Relaxed point defects in Hf7N14Zn6 (P3)

Each is one defect in a periodic cell, named by the atoms that it adds and removes. Nearby atoms may have rearranged, and its site needn't be the most stable one. Unless it was free, the lattice is the bulk crystal's, which may come from another functional.

One interstitial H atom (HHf14N28Zn12), relaxed in r2SCAN with the lattice free:
55
Lattice="4.2962 7.4413 0 0 -14.8826 0 -4.2963 -7.4413 -10.5496" pbc="T T T"
Hf -0.009 -9.921 -10.459
Hf -3.681 -14.171 -10.411
Hf -3.085 -10.976 -10.411
Hf -1.853 -4.615 -10.411
N -3.714 -19.133 -9.482
N -3.066 -15.965 -9.482
N -0.009 -14.882 -9.506
N -2.438 -12.772 -9.458
N -1.838 -9.547 -9.482
N -1.263 -6.391 -9.458
N -0.621 -3.158 -9.458
H -0.009 -14.882 -8.484
Zn -3.038 -15.917 -7.558
Zn 0.609 -11.74 -7.558
Zn -1.894 -9.547 -7.558
Zn -2.44 -12.79 -7.536
Zn -1.278 -6.38 -7.536
Zn -0.604 -3.151 -7.536
N -2.466 -17.707 -6.548
N -1.959 -14.506 -6.48
N -1.227 -11.341 -6.548
N -0.63 -8.155 -6.548
N -0.009 -4.96 -6.513
N 0.641 -1.876 -6.48
N 1.292 1.502 -6.48
Hf -1.198 -16.257 -5.242
Hf -0.605 -13.164 -5.242
Hf -0.009 -9.921 -5.191
Hf 0.603 -6.735 -5.151
Hf -1.852 -4.602 -5.151
Hf 1.223 -3.542 -5.151
Hf 1.777 -0.342 -5.242
N -0.009 -14.882 -4.326
N 0.593 -11.684 -4.207
N 1.217 -8.518 -4.207
N -1.262 -6.376 -4.187
N 1.844 -5.337 -4.187
N -0.609 -3.167 -4.187
N 2.46 -2.119 -4.207
Zn 0.637 -11.743 -2.288
Zn 1.247 -8.451 -2.288
Zn 1.847 -5.37 -2.269
Zn -0.581 -3.147 -2.269
Zn 2.387 -2.127 -2.288
Zn 3.004 1.079 -2.27
N 1.836 -10.26 -1.263
N 3.071 -3.907 -1.263
N 3.659 -0.712 -1.263
N 2.353 -7.069 -1.176
N -0.009 -4.96 -1.222
N 0.637 -1.86 -1.176
N 1.28 1.49 -1.176
Hf 3.063 -8.852 -0.02
Hf 3.677 -5.674 -0.02
Hf 1.826 -0.353 -0.02
